Relaxed point defects in Pd2Bi (I4/mmm)

Each is one defect in a periodic cell, named by the atoms that it adds and removes. Nearby atoms may have rearranged, and its site needn't be the most stable one. Unless it was free, the lattice is the bulk crystal's, which may come from another functional.

One Pd vacancy (Bi16Pd31), relaxed in PBEsol:
47
Lattice="7.1204 7.1204 0 0 -7.1204 8.5547 14.2408 -14.2408 17.1095" pbc="T T T"
Pd 3.57 0 2.824
Pd 7.12 3.55 2.824
Bi 5.34 -1.78 4.286
Bi 8.901 1.78 4.286
Pd 3.56 -3.56 5.676
Pd 7.12 0 5.803
Pd 1.803 -5.317 7.125
Pd 5.327 -5.327 7.077
Pd 5.317 -1.803 7.125
Pd 8.924 -1.803 7.125
Bi 3.56 -3.56 8.544
Bi 3.556 -7.12 8.562
Bi 7.12 -3.556 8.562
Pd 5.362 -5.362 10
Pd 8.879 -5.362 10
Pd 12.482 -1.758 10
Pd 8.846 -1.725 10.038
Pd 10.681 -3.56 11.325
Pd 7.12 -7.12 11.417
Pd 10.671 -7.12 11.378
Pd 14.241 -3.55 11.378
Bi 8.901 -8.901 12.841
Bi 12.469 -5.349 12.823
Pd 10.681 -10.681 14.231
Pd 14.241 -7.12 14.244
Pd 7.12 -10.667 14.29
Pd 10.667 -7.12 14.29
Pd 8.914 -12.447 15.631
Pd 12.447 -8.914 15.631
Pd 16.035 -8.914 15.631
Pd 12.438 -12.438 15.679
Bi 10.685 -14.241 17.117
Bi 10.681 -10.681 17.098
Bi 14.241 -10.685 17.117
Bi 14.241 -7.12 17.102
Bi 14.241 -14.241 17.159
Pd 12.515 -12.515 18.593
Pd 15.966 -12.515 18.593
Pd 15.999 -8.879 18.555
Pd 19.636 -8.846 18.593
Pd 17.801 -10.681 19.88
Bi 12.469 -16.012 21.377
Bi 16.012 -16.012 21.377
Bi 16.012 -12.469 21.377
Bi 19.581 -12.461 21.396
Pd 14.241 -17.815 22.845
Pd 17.815 -14.241 22.845

One Bi vacancy (Bi15Pd32), relaxed in PBEsol:
47
Lattice="7.1204 7.1204 0 0 -7.1204 8.5547 14.2408 -14.2408 17.1095" pbc="T T T"
Bi 3.56 3.56 0
Pd 3.584 0 2.818
Pd 7.12 3.537 2.818
Bi 1.782 -1.782 4.258
Bi 5.338 -1.782 4.296
Bi 8.903 1.782 4.296
Pd 3.56 -3.56 5.745
Pd 7.12 0 5.754
Pd 1.715 -5.406 7.112
Pd 5.352 -5.352 7.115
Pd 5.406 -1.715 7.112
Pd 8.835 -1.715 7.112
Bi 3.44 -7.12 8.555
Bi 7.12 -7.12 8.555
Bi 10.681 -3.56 8.555
Bi 7.12 -3.44 8.555
Pd 5.352 -5.352 9.994
Pd 8.888 -5.352 9.994
Pd 12.473 -1.768 9.994
Pd 8.835 -1.715 9.998
Pd 7.12 -7.12 11.382
Pd 10.657 -7.12 11.373
Pd 10.681 -3.56 11.364
Pd 14.241 -3.537 11.373
Bi 12.459 -5.338 12.813
Bi 8.903 -8.903 12.851
Pd 7.12 -10.704 14.291
Pd 10.681 -10.681 14.3
Pd 10.704 -7.12 14.291
Pd 14.241 -7.12 14.282
Pd 8.888 -12.473 15.67
Pd 12.526 -12.526 15.666
Pd 12.473 -8.888 15.67
Pd 16.009 -8.888 15.67
Bi 10.801 -14.241 17.109
Bi 14.241 -10.801 17.109
Pd 16.009 -8.888 18.549
Pd 12.526 -12.526 18.553
Pd 15.955 -12.526 18.553
Pd 19.647 -8.835 18.553
Pd 14.241 -14.241 19.91
Pd 17.801 -10.681 19.919
Bi 12.459 -16.023 21.368
Bi 16.023 -12.459 21.368
Bi 19.579 -12.459 21.406
Pd 14.241 -17.778 22.846
Pd 17.778 -14.241 22.846
